Relaxed structures from a DFT study of the aqueous cleavage of the Si-O bond of Si(OSiH3)2F-OSiH3 (a cluster model of SiO2) by water (helped by HF); 3 further explicit waters

They can include metastable forms and fragments. Learned potentials proposed many of the starting structures.

The reactants' complex (2 F, 18 H, 7 O and 4 Si atoms, singlet), relaxed in B3LYP-D4 in a continuum of water:
31
pbc="F F F"
F -2.825 2.038 0.215
Si -1.707 0.965 -0.218
O -2.498 -0.253 -0.895
Si -2.645 -1.828 -1.372
O -0.909 0.551 1.104
Si -0.484 0.49 2.694
O -0.74 1.73 -1.267
Si -0.261 1.689 -2.863
O 0.631 -2.824 0.931
F 0.516 -1.08 -1.203
O 2.847 -1.458 1.802
O 1.685 2.663 0.121
O 2.403 0.088 -0.359
H -4.094 -2.102 -1.51
H -2.062 -2.721 -0.347
H -1.974 -2.023 -2.675
H 0.918 0.943 2.827
H -1.379 1.376 3.475
H -0.615 -0.907 3.164
H -0.959 0.591 -3.565
H -0.62 2.992 -3.468
H 1.203 1.5 -2.907
H -0.176 -2.763 1.464
H 0.463 -2.252 0.152
H 0.764 2.606 -0.19
H 2.03 -1.993 1.639
H 2.712 -1.037 2.664
H 1.353 -0.526 -0.837
H 2.173 1.025 -0.124
H 2.63 -0.38 0.491
H 1.619 2.897 1.059

The products' complex (2 F, 18 H, 7 O and 4 Si atoms, singlet), relaxed in B3LYP-D4 in a continuum of water:
31
pbc="F F F"
F -3.186 0.901 -1.541
Si -1.793 0.283 -1.007
O -1.255 -0.644 -2.199
Si -0.23 -1.76 -2.856
O -2.16 -0.55 0.32
Si -3.033 -0.788 1.7
O 0.982 -1.134 -0.171
Si 0.715 -1.946 1.236
O 0.031 1.994 1.902
F 2.933 0.659 -0.314
O -0.827 1.533 -0.661
O 2.577 1.797 1.715
O 1.352 1.968 -2.019
H 1.119 -1.187 -3.043
H -0.192 -2.99 -2.039
H -0.796 -2.088 -4.188
H -2.846 -2.193 2.121
H -2.543 0.13 2.754
H -4.465 -0.521 1.428
H 0.142 -1.07 2.291
H -0.241 -3.033 0.932
H 1.979 -2.526 1.763
H -0.327 1.817 0.997
H -0.308 1.272 2.455
H 2.781 1.265 0.723
H -0.004 1.706 -1.224
H 1.72 -0.481 -0.228
H 1.557 1.895 1.815
H 2.953 2.693 1.685
H 1.346 1.511 -2.874
H 2.019 1.486 -1.472

An intermediate (2 F, 18 H, 7 O and 4 Si atoms, singlet), relaxed in B3LYP-D4 in a continuum of water:
31
pbc="F F F"
F 0.198 0.094 2.526
Si -0.381 0.188 0.904
O -1.729 -0.689 1.268
Si -2.315 -1.436 2.616
O -0.342 1.835 0.91
Si 0.17 3.001 1.958
O 0.955 -0.636 0.331
Si 2.117 -1.492 1.162
O -1.327 -1.944 -2.088
F 0.959 -1.88 -3.582
O -1.056 0.317 -0.828
O 1.856 -0.114 -2.235
O 0.165 2.041 -2.493
H -3.593 -2.078 2.227
H -1.377 -2.475 3.103
H -2.573 -0.456 3.698
H -0.019 4.302 1.274
H 1.606 2.826 2.285
H -0.629 2.984 3.206
H 1.493 -2.513 2.034
H 2.935 -2.159 0.122
H 2.98 -0.592 1.959
H -0.57 -2.014 -2.71
H -2.123 -1.99 -2.64
H 1.548 -0.312 -1.318
H -0.639 0.985 -1.436
H -1.182 -0.549 -1.338
H 1.38 0.718 -2.463
H 1.366 -1.107 -3.015
H -0.29 2.245 -3.326
H 0.415 2.899 -2.114

An intermediate (2 F, 18 H, 7 O and 4 Si atoms, singlet), relaxed in B3LYP-D4 in a continuum of water:
31
pbc="F F F"
F 0.543 2.462 0.404
Si 0.412 0.765 0.02
O -0.564 1.134 -1.296
Si -0.6 2.501 -2.237
O 2.059 0.686 -0.201
Si 3.348 1.697 -0.044
O 0.303 -0.976 -0.299
Si 1.585 -1.983 -0.595
O -3.139 0.028 -1.094
F -2.269 -2.859 2.098
O -0.329 0.506 1.508
O -0.359 -1.72 2.89
O -1.953 -2.097 -0.336
H -1.348 3.597 -1.575
H -1.305 2.127 -3.485
H 0.774 2.95 -2.559
H 3.26 2.838 -0.987
H 4.557 0.9 -0.362
H 3.461 2.212 1.343
H 2.542 -2.036 0.534
H 2.299 -1.645 -1.849
H 0.984 -3.333 -0.755
H -0.458 1.31 2.033
H -2.278 0.498 -1.174
H -3.63 0.506 -0.407
H -2.166 -2.409 0.594
H -0.321 -0.85 2.383
H -1.403 -2.344 2.506
H -0.425 -1.49 3.831
H -2.573 -1.318 -0.585
H -1.004 -1.657 -0.304

An intermediate (2 F, 18 H, 7 O and 4 Si atoms, singlet), relaxed in B3LYP-D4 in a continuum of water:
31
pbc="F F F"
F 1.034 2.195 -0.529
Si 0.709 0.566 -0.403
O -0.052 0.696 1.056
Si -0.103 -0.17 2.47
O 2.27 0.064 -0.417
Si 3.789 0.713 -0.423
O 0.342 -1.416 -0.311
Si 1.522 -2.617 -0.442
O -1.96 2.81 1.001
F -3.846 -0.189 -0.945
O -0.209 0.578 -1.783
O -2.651 1.818 -1.409
O -2.101 -2.134 -0.275
H -1.179 -1.185 2.419
H -0.387 0.799 3.552
H 1.201 -0.83 2.705
H 4.01 1.497 -1.662
H 4.738 -0.421 -0.37
H 3.978 1.585 0.76
H 2.446 -2.553 0.705
H 2.241 -2.493 -1.725
H 0.764 -3.89 -0.409
H -0.498 -0.282 -2.122
H -1.563 3.695 0.993
H -1.208 2.193 1.11
H -2.334 -2.388 0.632
H -1.763 1.484 -1.682
H -2.476 2.278 -0.543
H -3.333 0.714 -1.144
H -2.731 -1.412 -0.511
H -0.651 -1.703 -0.297
